Tetragonal Sr2MoH2 from first principles

This crystal was modelled from Sr2BiF2 (I4/mmm; itself a constructed crystal) by replacing F by H, then replacing Bi by Mo.

How was it computed?
Our DFT code relaxed the cell in r2SCAN, with our DFT code's soft PAW datasets, plane waves to 500 eV, Gaussian smearing of 0.1 eV. A copy was also relaxed with the hybrid HSE06 (our DFT code) and PBEsol (our DFT code).

Computing times, on virtual CPUs of a shared AMD EPYC server
Method | k-points | One run
r2SCAN (our DFT code) | 10×10×10 | 85 s on 1 CPU
r2SCAN (VASP) | 10×10×10 | not given
PBEsol (our DFT code) | 10×10×10 | 47 s on 1 CPU
MS2 (VASP) | 10×10×10 | not given
TM (VASP) | 10×10×10 | not given
HSE06 (our DFT code) | 8×8×8 | 47 s on 8 CPUs
One run is the wall time to compute the 5-atom cell from scratch, at fixed geometry with those k-points, plus any analysis of its bands, orbitals and charges, which differs between methods.

r2SCAN tends to overstate a metal's moments. HSE06 tends to make a metal's bands too wide and its moments too large, so a GGA is often nearer to measurement. The spins were started parallel, and another order may lie lower.

Where are the atoms?
{"space_group": "I4/mmm (No. 139)", "abc_angstrom": [4.079, 4.079, 14.325], "angles": [90, 90, 90], "sites": [["H", "4d", 0, 0.5, 0.25], ["Sr", "4e", 0, 0, 0.345], ["Mo", "2a", 0, 0, 0]]}

What does the calculation predict?
Formation energy (eV/atom): r2SCAN gives 0.286, HSE06 gives 0.293, PBEsol gives 0.479
Spin moment per atom (μB): r2SCAN gives 0.90, HSE06 gives 0.97, PBEsol gives 0.78
Volume per atom (Å³): r2SCAN gives 23.84, HSE06 gives 24.34, PBEsol gives 21.17
Bulk modulus (GPa): HSE06 gives 27, PBEsol gives 32

It has no band gap in r2SCAN. It has none in HSE06 either. All-electron WC in the program FLEUR has no result, as it didn't converge within the allowed steps.

What is known of its stability?
At 0 K, r2SCAN finds no imaginary vibration at the zone centre. In r2SCAN it is unstable against its elements.